Relaxed crystal structures

FeP2 (Pnnm), relaxed in PBEsol:
{"group": "Pnnm", "cell": {"a": 4.919, "b": 5.581, "c": 2.685}, "sites": [["Fe", "2a", 0, 0, 0], ["P", "4g", 0.1714, 0.3668, 0]]}

FeP4 (C2/c), relaxed in r2SCAN:
{"group": "C2/c", "cell": {"a": 4.995, "b": 10.254, "c": 11.076, "beta": 89.76}, "sites": [["Fe", "4a", 0, 0, 0], ["Fe", "4e", 0, 0.346, 0.25], ["P", "8f", 0.6921, 0.1503, 0.9495], ["P", "8f", 0.1789, 0.0067, 0.8086], ["P", "8f", 0.7875, 0.3093, 0.7276], ["P", "8f", 0.2965, 0.1483, 0.0341]]}

FeP4 (C2/c), relaxed in r2SCAN:
{"group": "C2/c", "cell": {"a": 5.044, "b": 10.387, "c": 6.044, "beta": 113.4}, "sites": [["Fe", "4e", 0, 0.9131, 0.25], ["P", "8f", 0.2438, 0.4316, 0.8368], ["P", "8f", 0.2675, 0.7648, 0.1857]]}
